Relaxed surfaces of Au5Rh8Ti12 (I4/mmm)

Miller indices refer to the conventional cell with roughly a = 3.0 Å, c = 89.4 Å. A slab's termination, or an adsorbate's site, needn't be the most stable one. Unless it was free, the lattice is the bulk crystal's, which may come from another functional.

A (001) slab (Au5Rh8Ti12, net moment 6.9 μB), relaxed in r2SCAN:
25
Lattice="2.9549 0 0 0 2.9549 0 0 0 57.2645" pbc="T T F"
Au 0 0 7.398
Ti 1.477 1.477 9.242
Rh 0 0 11.021
Ti 1.477 1.477 12.614
Rh 0 0 14.188
Ti 1.477 1.477 15.986
Au 0 0 17.951
Ti 1.477 1.477 19.915
Rh 0 0 21.701
Ti 1.477 1.477 23.291
Rh 0 0 24.88
Ti 1.477 1.477 26.667
Au 0 0 28.632
Ti 1.477 1.477 30.598
Rh 0 0 32.384
Ti 1.477 1.477 33.974
Rh 0 0 35.563
Ti 1.477 1.477 37.35
Au 0 0 39.314
Ti 1.477 1.477 41.279
Rh 0 0 43.076
Ti 1.477 1.477 44.65
Rh 0 0 46.244
Ti 1.477 1.477 48.022
Au 0 0 49.866
